Relaxed structures from a DFT study of these cases:
- aniline adsorbed on GaN(0001), with OH on three in four of the top Ga atoms and H2O on the rest
- the reaction OH* + aniline → NHPh* + H2O on GaN(0001), with OH on three in four of the top Ga atoms and H2O on the rest

They can include metastable forms and reference structures, such as a clean host or a free molecule. Learned potentials proposed many of the starting structures, and made any amorphous part.

A slab (C6Ga48H31N49O12), relaxed in r2SCAN+rVV10 with the first 57 atoms held:
146
Lattice="11.0056 0 0 -5.5028 9.5311 0 0 0 32.5" pbc="T T F"
H 1.828 0.011 6
H -0.904 1.588 6.001
H 1.827 3.166 6.001
H 7.331 3.188 6
H 4.599 4.765 6.001
H 7.33 6.343 6
H 1.828 6.365 6.001
H -0.904 7.942 6.001
H 1.828 9.52 6.001
N 7.339 0.003 7.021
N 4.586 1.588 6.954
N 10.085 1.588 7.021
N 1.836 3.18 7.021
N 7.339 3.174 7.02
N -0.917 4.766 6.954
N 4.582 4.765 7.021
N -3.667 6.357 7.02
N 1.836 6.351 7.021
N -0.921 7.942 7.021
N 4.586 7.942 6.954
N -3.667 9.528 7.02
Ga 3.708 0.068 7.604
Ga 0.917 1.588 7.64
Ga 6.341 1.589 7.604
Ga 3.708 3.109 7.604
Ga -1.795 3.245 7.604
Ga 0.839 4.766 7.604
Ga 6.42 4.765 7.64
Ga -1.795 6.286 7.604
Ga 3.708 6.422 7.604
Ga 0.917 7.942 7.64
Ga 6.342 7.943 7.604
Ga 3.708 9.463 7.604
N 3.668 0 9.56
N 9.171 0 9.56
N 0.917 1.588 9.56
N 6.42 1.588 9.56
N -1.834 3.177 9.56
N 3.668 3.177 9.56
N 0.917 4.766 9.56
N 6.42 4.766 9.56
N -1.834 6.354 9.56
N 3.668 6.354 9.56
N -4.586 7.943 9.56
N 0.917 7.943 9.56
Ga 1.834 0 10.198
Ga 7.337 0 10.198
Ga -0.917 1.588 10.198
Ga 4.586 1.588 10.198
Ga 1.834 3.177 10.198
Ga 7.337 3.177 10.198
Ga -0.917 4.766 10.198
Ga 4.586 4.766 10.198
Ga -3.668 6.354 10.198
Ga 1.834 6.354 10.198
Ga -0.917 7.943 10.198
Ga 4.586 7.943 10.198
N -0.911 1.6 12.129
N 1.836 3.174 12.143
N 7.336 3.163 12.144
N -0.916 4.774 12.139
N 4.585 4.768 12.143
N 7.337 6.339 12.131
N 1.828 6.359 12.143
N -0.911 7.94 12.145
N 4.585 7.953 12.133
N -3.666 9.525 12.128
N 7.324 -0.001 12.155
N 4.591 1.592 12.156
Ga 9.169 0.02 12.768
Ga 0.919 1.575 12.776
Ga 6.419 1.587 12.836
Ga -1.83 3.188 12.789
Ga 3.669 3.177 12.788
Ga 0.913 4.766 12.786
Ga 6.427 4.751 12.783
Ga -1.839 6.355 12.799
Ga 3.664 6.368 12.766
Ga -4.579 7.931 12.764
Ga 0.914 7.94 12.823
Ga -1.835 9.528 12.787
N 9.181 0.036 14.697
N 0.932 1.566 14.706
N -1.822 3.197 14.718
N 6.418 4.734 14.714
N 0.921 4.759 14.73
N -1.858 6.354 14.739
N 3.676 6.388 14.713
N 6.424 7.92 14.694
N -1.843 9.529 14.717
N 6.411 1.582 14.822
N 3.665 3.197 14.761
N 0.915 7.925 14.783
Ga 1.816 3.166 15.304
Ga 4.598 4.791 15.283
Ga 4.6 7.981 15.268
Ga -0.902 1.618 15.357
Ga 4.552 1.578 15.399
Ga 7.371 3.178 15.421
Ga -0.916 4.779 15.398
Ga 1.849 6.337 15.394
Ga 7.315 6.34 15.379
Ga -0.945 7.941 15.391
Ga -3.671 9.507 15.367
Ga 1.861 9.512 15.407
O 4.141 1.567 17.211
O -0.602 1.793 17.167
O 1.792 2.861 17.225
O 7.74 3.431 17.2
O -0.688 5.061 17.198
O 4.584 5.052 17.209
O 2.195 6.058 17.188
O 6.965 6.214 17.197
O -1.116 8.152 17.206
O 4.67 8.219 17.187
O -3.945 9.348 17.19
O 2.363 9.42 17.168
H 2.563 2.249 17.416
H 0.908 2.4 17.415
H 3.694 5.51 17.406
H 5.385 5.641 17.393
H 5.529 8.725 17.384
H 3.843 8.759 17.412
H 4.136 0.634 17.487
H 7.372 5.367 17.462
H -3.316 8.693 17.532
H 9.598 2.107 17.603
H 1.446 5.604 17.603
H -1.001 7.29 17.631
H -1.349 4.548 17.679
H 7.077 3.095 17.85
H 1.69 9.195 17.822
H 5.118 2.43 18.856
N 6.032 2.608 19.261
H 5.035 0.126 19.398
C 6.052 0.22 19.761
C 6.664 1.475 19.8
H 6.047 3.426 19.853
H 0.759 7.651 20.118
C 1.243 8.619 20.174
C 7.967 1.578 20.294
H 8.452 2.549 20.313
C 2.545 8.723 20.649
C 8.646 0.446 20.719
H 3.086 7.84 20.964
H 9.661 0.542 21.087

A slab (C6Ga48H31N49O12), relaxed in r2SCAN+rVV10 with the first 57 atoms held:
146
Lattice="11.0056 0 0 -5.5028 9.5311 0 0 0 32.5" pbc="T T F"
H 1.828 0.011 6
H -0.904 1.588 6.001
H 1.827 3.166 6.001
H 7.331 3.188 6
H 4.599 4.765 6.001
H 7.33 6.343 6
H 1.828 6.365 6.001
H -0.904 7.942 6.001
H 1.828 9.52 6.001
N 7.339 0.003 7.021
N 4.586 1.588 6.954
N 10.085 1.588 7.021
N 1.836 3.18 7.021
N 7.339 3.174 7.02
N -0.917 4.766 6.954
N 4.582 4.765 7.021
N -3.667 6.357 7.02
N 1.836 6.351 7.021
N -0.921 7.942 7.021
N 4.586 7.942 6.954
N -3.667 9.528 7.02
Ga 3.708 0.068 7.604
Ga 0.917 1.588 7.64
Ga 6.341 1.589 7.604
Ga 3.708 3.109 7.604
Ga -1.795 3.245 7.604
Ga 0.839 4.766 7.604
Ga 6.42 4.765 7.64
Ga -1.795 6.286 7.604
Ga 3.708 6.422 7.604
Ga 0.917 7.942 7.64
Ga 6.342 7.943 7.604
Ga 3.708 9.463 7.604
N 3.668 0 9.56
N 9.171 0 9.56
N 0.917 1.588 9.56
N 6.42 1.588 9.56
N -1.834 3.177 9.56
N 3.668 3.177 9.56
N 0.917 4.766 9.56
N 6.42 4.766 9.56
N -1.834 6.354 9.56
N 3.668 6.354 9.56
N -4.586 7.943 9.56
N 0.917 7.943 9.56
Ga 1.834 0 10.198
Ga 7.337 0 10.198
Ga -0.917 1.588 10.198
Ga 4.586 1.588 10.198
Ga 1.834 3.177 10.198
Ga 7.337 3.177 10.198
Ga -0.917 4.766 10.198
Ga 4.586 4.766 10.198
Ga -3.668 6.354 10.198
Ga 1.834 6.354 10.198
Ga -0.917 7.943 10.198
Ga 4.586 7.943 10.198
N -0.912 1.598 12.13
N 1.838 3.172 12.144
N 7.336 3.162 12.146
N -0.914 4.775 12.138
N 4.583 4.769 12.142
N 7.337 6.339 12.13
N 1.828 6.358 12.142
N -0.915 7.94 12.143
N 4.583 7.955 12.136
N -3.665 9.525 12.128
N 7.325 -0.001 12.155
N 4.595 1.592 12.158
Ga 9.166 0.021 12.775
Ga 0.919 1.574 12.775
Ga 6.422 1.585 12.843
Ga -1.828 3.189 12.785
Ga 3.672 3.177 12.79
Ga 0.914 4.764 12.787
Ga 6.425 4.752 12.78
Ga -1.84 6.355 12.799
Ga 3.664 6.369 12.765
Ga -4.579 7.931 12.763
Ga 0.91 7.94 12.816
Ga -1.833 9.529 12.787
N 3.661 0 14.716
N 9.175 0.041 14.713
N 0.932 1.563 14.705
N -1.817 3.201 14.71
N 6.414 4.735 14.709
N 0.925 4.754 14.734
N -1.86 6.352 14.739
N 3.672 6.39 14.713
N 6.424 7.919 14.693
N 6.421 1.576 14.836
N 3.671 3.196 14.762
N 0.905 7.924 14.768
Ga 1.822 3.159 15.304
Ga 4.595 4.794 15.286
Ga 4.6 7.983 15.266
Ga -0.9 1.627 15.359
Ga 4.557 1.576 15.411
Ga 7.373 3.186 15.413
Ga -0.916 4.779 15.403
Ga 1.841 6.337 15.38
Ga 7.314 6.336 15.379
Ga -0.949 7.939 15.392
Ga -3.666 9.506 15.359
Ga 1.852 9.496 15.42
O 4.143 1.58 17.216
O -0.621 1.798 17.172
O 1.839 2.867 17.222
O 7.745 3.475 17.181
O -0.655 5.074 17.193
O 4.602 5.097 17.203
O 2.134 6.214 17.201
O 6.953 6.199 17.194
O -1.138 8.164 17.202
O 4.743 8.242 17.181
O -3.954 9.337 17.186
O 2.182 9.264 17.231
H 5.652 8.726 17.348
H 2.635 2.273 17.412
H 0.975 2.398 17.436
H 3.759 5.581 17.436
H 5.443 5.657 17.376
H 3.969 8.799 17.445
H 4.168 0.659 17.528
H 7.347 5.345 17.466
H 1.806 8.418 17.52
H -3.288 8.728 17.544
H 9.649 2.286 17.572
H 1.399 5.73 17.61
H -1.026 7.313 17.648
H -1.34 4.634 17.711
H 7.208 2.947 17.832
H 6.782 0.998 18.525
N 6.566 1.861 19.021
H 5.573 2.011 19.123
H 8.98 0.889 19.437
C 7.365 2.12 20.138
C 8.65 1.572 20.213
C 6.94 2.997 21.138
H 5.946 3.427 21.085
H -0.522 1.473 21.305
C 9.49 1.905 21.264
C 7.788 3.318 22.188
C 9.068 2.78 22.259
H 7.444 3.999 22.957
H -1.28 3.037 23.079

A slab (C6Ga48H31N49O12), relaxed in r2SCAN+rVV10 with the first 57 atoms held:
146
Lattice="11.0056 0 0 -5.5028 9.5311 0 0 0 32.5" pbc="T T F"
H 1.828 0.011 6
H -0.904 1.588 6.001
H 1.827 3.166 6.001
H 7.331 3.188 6
H 4.599 4.765 6.001
H 7.33 6.343 6
H 1.828 6.365 6.001
H -0.904 7.942 6.001
H 1.828 9.52 6.001
N 7.339 0.003 7.021
N 4.586 1.588 6.954
N 10.085 1.588 7.021
N 1.836 3.18 7.021
N 7.339 3.174 7.02
N -0.917 4.766 6.954
N 4.582 4.765 7.021
N -3.667 6.357 7.02
N 1.836 6.351 7.021
N -0.921 7.942 7.021
N 4.586 7.942 6.954
N -3.667 9.528 7.02
Ga 3.708 0.068 7.604
Ga 0.917 1.588 7.64
Ga 6.341 1.589 7.604
Ga 3.708 3.109 7.604
Ga -1.795 3.245 7.604
Ga 0.839 4.766 7.604
Ga 6.42 4.765 7.64
Ga -1.795 6.286 7.604
Ga 3.708 6.422 7.604
Ga 0.917 7.942 7.64
Ga 6.342 7.943 7.604
Ga 3.708 9.463 7.604
N 3.668 0 9.56
N 9.171 0 9.56
N 0.917 1.588 9.56
N 6.42 1.588 9.56
N -1.834 3.177 9.56
N 3.668 3.177 9.56
N 0.917 4.766 9.56
N 6.42 4.766 9.56
N -1.834 6.354 9.56
N 3.668 6.354 9.56
N -4.586 7.943 9.56
N 0.917 7.943 9.56
Ga 1.834 0 10.198
Ga 7.337 0 10.198
Ga -0.917 1.588 10.198
Ga 4.586 1.588 10.198
Ga 1.834 3.177 10.198
Ga 7.337 3.177 10.198
Ga -0.917 4.766 10.198
Ga 4.586 4.766 10.198
Ga -3.668 6.354 10.198
Ga 1.834 6.354 10.198
Ga -0.917 7.943 10.198
Ga 4.586 7.943 10.198
N -0.911 1.598 12.131
N 1.836 3.173 12.144
N 7.335 3.163 12.145
N -0.916 4.777 12.138
N 4.586 4.768 12.142
N 7.339 6.341 12.133
N 1.828 6.356 12.14
N -0.913 7.941 12.145
N 4.583 7.956 12.137
N -3.665 9.525 12.13
N 4.589 1.59 12.157
N 1.823 9.53 12.151
Ga 9.166 0.022 12.775
Ga 0.92 1.575 12.778
Ga 6.417 1.583 12.829
Ga -1.826 3.191 12.783
Ga 3.671 3.177 12.787
Ga 0.912 4.764 12.788
Ga 6.426 4.755 12.781
Ga -1.837 6.357 12.804
Ga 3.663 6.367 12.762
Ga -4.579 7.933 12.766
Ga 0.914 7.938 12.813
Ga -1.835 9.526 12.796
N 9.176 0.042 14.714
N 0.934 1.565 14.709
N -1.818 3.202 14.707
N 6.417 4.74 14.716
N 0.919 4.755 14.734
N -1.853 6.358 14.749
N 3.673 6.385 14.707
N 6.421 7.92 14.697
N -1.845 9.525 14.732
N 6.411 1.573 14.81
N 3.67 3.197 14.756
N 0.92 7.923 14.761
Ga 1.823 3.164 15.303
Ga 4.596 4.792 15.284
Ga 4.596 7.978 15.258
Ga -0.897 1.628 15.36
Ga 4.556 1.578 15.408
Ga 7.366 3.173 15.384
Ga -0.92 4.777 15.411
Ga 1.845 6.335 15.383
Ga 7.32 6.338 15.382
Ga -0.93 7.941 15.4
Ga -3.674 9.505 15.376
Ga 1.853 9.507 15.409
O 7.786 3.375 17.148
O 4.173 1.64 17.215
O -0.655 1.819 17.176
O 1.862 2.868 17.223
O -0.672 5.081 17.206
O 4.577 5.077 17.203
O 2.176 6.096 17.186
O 6.959 6.321 17.197
O -0.94 8.151 17.222
O 4.634 8.218 17.185
O 2.172 9.297 17.224
O -4.007 9.373 17.195
H 2.68 2.29 17.407
H 1.015 2.39 17.449
H 3.689 5.529 17.409
H 5.369 5.658 17.415
H 3.792 8.711 17.411
H 5.478 8.757 17.375
H 9.568 2.282 17.52
H 4.244 0.748 17.589
H 1.43 5.631 17.596
H 7.429 5.583 17.616
H -0.908 7.273 17.63
H -3.447 8.674 17.566
H 1.487 8.721 17.594
H -1.312 4.593 17.742
H 7.139 3.11 17.816
H 8.315 0.499 19.227
H 9.786 1.159 19.63
H 6.207 1.578 19.745
N 8.804 1.118 19.861
C 6.802 2.469 19.913
H 5.11 3.771 19.933
C 8.199 2.355 19.993
C 6.188 3.709 20.023
C 8.952 3.516 20.218
C 6.942 4.862 20.225
H -0.973 3.443 20.292
C -2.68 4.75 20.331
H 6.461 5.829 20.305
H -2.077 5.636 20.498

A slab (C6Ga48H31N49O12), relaxed in r2SCAN+rVV10 with the first 57 atoms held:
146
Lattice="11.0056 0 0 -5.5028 9.5311 0 0 0 32.5" pbc="T T F"
H 1.828 0.011 6
H -0.904 1.588 6.001
H 1.827 3.166 6.001
H 7.331 3.188 6
H 4.599 4.765 6.001
H 7.33 6.343 6
H 1.828 6.365 6.001
H -0.904 7.942 6.001
H 1.828 9.52 6.001
N 7.339 0.003 7.021
N 4.586 1.588 6.954
N 10.085 1.588 7.021
N 1.836 3.18 7.021
N 7.339 3.174 7.02
N -0.917 4.766 6.954
N 4.582 4.765 7.021
N -3.667 6.357 7.02
N 1.836 6.351 7.021
N -0.921 7.942 7.021
N 4.586 7.942 6.954
N -3.667 9.528 7.02
Ga 3.708 0.068 7.604
Ga 0.917 1.588 7.64
Ga 6.341 1.589 7.604
Ga 3.708 3.109 7.604
Ga -1.795 3.245 7.604
Ga 0.839 4.766 7.604
Ga 6.42 4.765 7.64
Ga -1.795 6.286 7.604
Ga 3.708 6.422 7.604
Ga 0.917 7.942 7.64
Ga 6.342 7.943 7.604
Ga 3.708 9.463 7.604
N 3.668 0 9.56
N 9.171 0 9.56
N 0.917 1.588 9.56
N 6.42 1.588 9.56
N -1.834 3.177 9.56
N 3.668 3.177 9.56
N 0.917 4.766 9.56
N 6.42 4.766 9.56
N -1.834 6.354 9.56
N 3.668 6.354 9.56
N -4.586 7.943 9.56
N 0.917 7.943 9.56
Ga 1.834 0 10.198
Ga 7.337 0 10.198
Ga -0.917 1.588 10.198
Ga 4.586 1.588 10.198
Ga 1.834 3.177 10.198
Ga 7.337 3.177 10.198
Ga -0.917 4.766 10.198
Ga 4.586 4.766 10.198
Ga -3.668 6.354 10.198
Ga 1.834 6.354 10.198
Ga -0.917 7.943 10.198
Ga 4.586 7.943 10.198
N 7.329 0.002 12.148
N -0.913 1.599 12.131
N 1.837 3.17 12.14
N -0.915 4.772 12.135
N 4.588 4.771 12.147
N 7.338 6.339 12.138
N 1.831 6.355 12.142
N -0.911 7.945 12.138
N 4.581 7.95 12.138
N -3.667 9.524 12.13
N 4.59 1.588 12.152
N 7.331 3.171 12.152
Ga 9.168 0.019 12.775
Ga 0.919 1.575 12.776
Ga 6.416 1.584 12.827
Ga -1.831 3.189 12.785
Ga 3.673 3.176 12.785
Ga 0.914 4.761 12.78
Ga 6.421 4.759 12.805
Ga -1.83 6.358 12.792
Ga 3.664 6.364 12.778
Ga 0.916 7.942 12.804
Ga 6.424 7.932 12.766
Ga -1.836 9.527 12.791
N 9.181 0.037 14.71
N 0.929 1.566 14.707
N -1.826 3.2 14.715
N 3.672 3.192 14.741
N 0.922 4.75 14.723
N -1.831 6.361 14.725
N 3.668 6.382 14.735
N 0.92 7.933 14.746
N 6.418 7.922 14.696
N -1.848 9.525 14.726
N 6.409 1.575 14.805
N 6.412 4.75 14.761
Ga 1.829 3.16 15.295
Ga 4.587 4.786 15.334
Ga 4.597 7.974 15.277
Ga -0.901 1.623 15.361
Ga 4.553 1.578 15.4
Ga 7.362 3.167 15.398
Ga -0.916 4.778 15.389
Ga 1.827 6.346 15.37
Ga -3.663 6.356 15.374
Ga -0.926 7.946 15.391
Ga -3.676 9.508 15.369
Ga 1.857 9.509 15.401
O 4.191 1.618 17.216
O -0.639 1.771 17.177
O 1.862 2.84 17.217
O 7.726 3.312 17.189
O 4.21 4.846 17.204
O -0.697 5.023 17.201
O 1.997 6.076 17.197
O 7.282 6.433 17.201
O -0.877 8.179 17.211
O 4.644 8.243 17.205
O -3.977 9.347 17.194
O 2.213 9.332 17.204
H 3.289 5.31 17.325
H 1.022 2.349 17.441
H 2.689 2.275 17.396
H 3.802 8.752 17.417
H 5.486 8.796 17.368
H 1.197 5.614 17.508
H 7.607 5.58 17.526
H -3.46 8.585 17.502
H 4.235 0.707 17.552
H 9.567 2.145 17.576
H -0.952 7.311 17.632
H 1.511 8.821 17.63
H -1.309 4.466 17.697
H 7.079 2.918 17.786
H 4.818 5.182 17.963
H 5.971 6.529 19.048
N 5.51 5.67 19.329
H 4.943 3.133 19.766
C 6.425 4.689 19.804
H -2.892 6.014 19.87
C 5.98 3.377 19.97
C 7.769 4.994 20.007
H 4.754 5.86 19.977
C 6.88 2.382 20.332
H 6.53 1.362 20.437
C 8.665 3.989 20.355
C 8.226 2.681 20.518
H -1.294 4.234 20.495
H 8.927 1.898 20.776

A slab (C6Ga48H31N49O12), relaxed in r2SCAN+rVV10 with the first 57 atoms held:
146
Lattice="11.0056 0 0 -5.5028 9.5311 0 0 0 32.5" pbc="T T F"
H 1.828 0.011 6
H -0.904 1.588 6.001
H 1.827 3.166 6.001
H 7.331 3.188 6
H 4.599 4.765 6.001
H 7.33 6.343 6
H 1.828 6.365 6.001
H -0.904 7.942 6.001
H 1.828 9.52 6.001
N 7.339 0.003 7.021
N 4.586 1.588 6.954
N 10.085 1.588 7.021
N 1.836 3.18 7.021
N 7.339 3.174 7.02
N -0.917 4.766 6.954
N 4.582 4.765 7.021
N -3.667 6.357 7.02
N 1.836 6.351 7.021
N -0.921 7.942 7.021
N 4.586 7.942 6.954
N -3.667 9.528 7.02
Ga 3.708 0.068 7.604
Ga 0.917 1.588 7.64
Ga 6.341 1.589 7.604
Ga 3.708 3.109 7.604
Ga -1.795 3.245 7.604
Ga 0.839 4.766 7.604
Ga 6.42 4.765 7.64
Ga -1.795 6.286 7.604
Ga 3.708 6.422 7.604
Ga 0.917 7.942 7.64
Ga 6.342 7.943 7.604
Ga 3.708 9.463 7.604
N 3.668 0 9.56
N 9.171 0 9.56
N 0.917 1.588 9.56
N 6.42 1.588 9.56
N -1.834 3.177 9.56
N 3.668 3.177 9.56
N 0.917 4.766 9.56
N 6.42 4.766 9.56
N -1.834 6.354 9.56
N 3.668 6.354 9.56
N -4.586 7.943 9.56
N 0.917 7.943 9.56
Ga 1.834 0 10.198
Ga 7.337 0 10.198
Ga -0.917 1.588 10.198
Ga 4.586 1.588 10.198
Ga 1.834 3.177 10.198
Ga 7.337 3.177 10.198
Ga -0.917 4.766 10.198
Ga 4.586 4.766 10.198
Ga -3.668 6.354 10.198
Ga 1.834 6.354 10.198
Ga -0.917 7.943 10.198
Ga 4.586 7.943 10.198
N -0.911 1.599 12.13
N 1.836 3.173 12.144
N 7.336 3.163 12.145
N -0.916 4.775 12.139
N 4.584 4.769 12.142
N 7.338 6.341 12.132
N 1.828 6.357 12.143
N -0.913 7.941 12.146
N 4.585 7.955 12.137
N -3.665 9.525 12.131
N 4.59 1.591 12.154
N 1.824 9.528 12.152
Ga 9.168 0.022 12.774
Ga 0.919 1.575 12.777
Ga 6.418 1.583 12.827
Ga -1.828 3.189 12.786
Ga 3.67 3.177 12.786
Ga 0.913 4.765 12.788
Ga 6.426 4.754 12.78
Ga -1.838 6.356 12.801
Ga 3.664 6.369 12.766
Ga -4.579 7.932 12.767
Ga 0.913 7.939 12.818
Ga -1.834 9.528 12.792
N 9.18 0.042 14.71
N 0.931 1.567 14.708
N -1.822 3.2 14.715
N 6.416 4.737 14.712
N 0.92 4.756 14.735
N -1.856 6.355 14.743
N 3.675 6.389 14.713
N 6.424 7.92 14.7
N -1.841 9.529 14.726
N 6.412 1.57 14.804
N 3.669 3.197 14.754
N 0.915 7.924 14.774
Ga 1.823 3.163 15.304
Ga 4.596 4.791 15.284
Ga 4.6 7.982 15.266
Ga -0.9 1.627 15.367
Ga 4.559 1.58 15.403
Ga 7.36 3.167 15.386
Ga -0.919 4.779 15.404
Ga 1.846 6.337 15.389
Ga 7.317 6.338 15.385
Ga -0.941 7.943 15.396
Ga -3.67 9.51 15.368
Ga 1.859 9.507 15.408
O 4.201 1.656 17.214
O -0.602 1.791 17.175
O 1.85 2.868 17.224
O 7.72 3.388 17.162
O -0.694 5.062 17.208
O 4.563 5.063 17.203
O 2.171 6.089 17.192
O 6.977 6.218 17.204
O -1.053 8.094 17.224
O 4.674 8.23 17.192
O -3.934 9.353 17.193
O 2.255 9.362 17.203
H 2.665 2.3 17.416
H 0.999 2.38 17.441
H 3.677 5.521 17.406
H 5.362 5.637 17.414
H 5.535 8.732 17.39
H 3.855 8.758 17.428
H 7.352 5.362 17.487
H -3.265 8.742 17.537
H 4.278 0.774 17.605
H 9.626 2.166 17.614
H 1.433 5.603 17.591
H -0.985 7.191 17.575
H -1.328 4.535 17.714
H 1.579 8.876 17.69
H 7.133 2.975 17.809
H -2.825 6.815 19.479
H -1.281 6.236 19.76
C 6.867 4.65 20.037
H 6.195 5.498 19.969
N -2.257 6.167 20.006
H 5.291 3.206 20.056
C 6.364 3.359 20.095
C -2.755 4.876 20.057
H 6.824 1.257 20.221
C 7.22 2.263 20.184
C 8.594 2.484 20.229
C -1.897 3.772 20.165
H -0.824 3.931 20.194
H 9.276 1.645 20.304

A slab (C6Ga48H31N49O12), relaxed in r2SCAN+rVV10 with the first 57 atoms held:
146
Lattice="11.0056 0 0 -5.5028 9.5311 0 0 0 32.5" pbc="T T F"
H 1.828 0.011 6
H -0.904 1.588 6.001
H 1.827 3.166 6.001
H 7.331 3.188 6
H 4.599 4.765 6.001
H 7.33 6.343 6
H 1.828 6.365 6.001
H -0.904 7.942 6.001
H 1.828 9.52 6.001
N 7.339 0.003 7.021
N 4.586 1.588 6.954
N 10.085 1.588 7.021
N 1.836 3.18 7.021
N 7.339 3.174 7.02
N -0.917 4.766 6.954
N 4.582 4.765 7.021
N -3.667 6.357 7.02
N 1.836 6.351 7.021
N -0.921 7.942 7.021
N 4.586 7.942 6.954
N -3.667 9.528 7.02
Ga 3.708 0.068 7.604
Ga 0.917 1.588 7.64
Ga 6.341 1.589 7.604
Ga 3.708 3.109 7.604
Ga -1.795 3.245 7.604
Ga 0.839 4.766 7.604
Ga 6.42 4.765 7.64
Ga -1.795 6.286 7.604
Ga 3.708 6.422 7.604
Ga 0.917 7.942 7.64
Ga 6.342 7.943 7.604
Ga 3.708 9.463 7.604
N 3.668 0 9.56
N 9.171 0 9.56
N 0.917 1.588 9.56
N 6.42 1.588 9.56
N -1.834 3.177 9.56
N 3.668 3.177 9.56
N 0.917 4.766 9.56
N 6.42 4.766 9.56
N -1.834 6.354 9.56
N 3.668 6.354 9.56
N -4.586 7.943 9.56
N 0.917 7.943 9.56
Ga 1.834 0 10.198
Ga 7.337 0 10.198
Ga -0.917 1.588 10.198
Ga 4.586 1.588 10.198
Ga 1.834 3.177 10.198
Ga 7.337 3.177 10.198
Ga -0.917 4.766 10.198
Ga 4.586 4.766 10.198
Ga -3.668 6.354 10.198
Ga 1.834 6.354 10.198
Ga -0.917 7.943 10.198
Ga 4.586 7.943 10.198
N -0.912 1.6 12.129
N 1.836 3.174 12.143
N 7.336 3.163 12.144
N -0.916 4.774 12.139
N 4.585 4.768 12.143
N 7.337 6.339 12.131
N 1.828 6.36 12.144
N -0.91 7.94 12.146
N 4.584 7.953 12.133
N -3.666 9.525 12.128
N 7.324 0 12.155
N 4.591 1.592 12.157
Ga 9.169 0.019 12.768
Ga 0.919 1.575 12.775
Ga 6.419 1.587 12.836
Ga -1.83 3.188 12.789
Ga 3.669 3.178 12.788
Ga 0.913 4.767 12.786
Ga 6.427 4.751 12.783
Ga -1.839 6.355 12.799
Ga 3.664 6.368 12.767
Ga -4.58 7.931 12.764
Ga 0.914 7.941 12.825
Ga -1.835 9.527 12.786
N 9.181 0.036 14.698
N 0.932 1.566 14.704
N -1.822 3.198 14.718
N 6.419 4.733 14.714
N 0.92 4.76 14.731
N -1.857 6.355 14.738
N 3.676 6.387 14.713
N 6.423 7.92 14.693
N -1.844 9.528 14.715
N 6.411 1.583 14.823
N 3.665 3.198 14.761
N 0.916 7.928 14.788
Ga 1.816 3.167 15.304
Ga 4.598 4.791 15.282
Ga 4.6 7.981 15.268
Ga -0.901 1.618 15.355
Ga 4.55 1.578 15.395
Ga 7.371 3.178 15.422
Ga -0.917 4.78 15.399
Ga 1.85 6.336 15.397
Ga 7.315 6.34 15.378
Ga -0.945 7.941 15.392
Ga -3.671 9.507 15.365
Ga 1.862 9.516 15.413
O 4.131 1.556 17.207
O -0.593 1.801 17.162
O 1.782 2.868 17.225
O 7.739 3.433 17.202
O -0.692 5.066 17.198
O 4.593 5.052 17.208
O 2.199 6.061 17.188
O 6.964 6.212 17.196
O -1.123 8.151 17.207
O 4.676 8.224 17.185
O -3.947 9.345 17.188
O 2.376 9.453 17.173
H 2.548 2.254 17.421
H 0.893 2.409 17.411
H 3.707 5.511 17.41
H 5.4 5.64 17.388
H 5.54 8.726 17.378
H 3.856 8.771 17.412
H 4.1 0.621 17.474
H 7.375 5.367 17.463
H -3.322 8.688 17.532
H 9.61 2.114 17.605
H 1.452 5.609 17.607
H -1.017 7.287 17.631
H -1.348 4.55 17.683
H 7.084 3.085 17.851
H 1.713 9.268 17.85
H 5.123 2.358 18.744
H 5.223 0.033 19.221
N 5.983 2.599 19.23
C 6.141 0.227 19.762
H 5.908 3.451 19.766
C 6.614 1.537 19.89
H 0.971 7.69 20.195
C 1.347 8.699 20.319
C 7.787 1.763 20.616
H 8.162 2.777 20.718
C 2.52 8.926 21.028
C 8.477 0.702 21.181
H 3.068 8.101 21.462
H 9.388 0.896 21.735
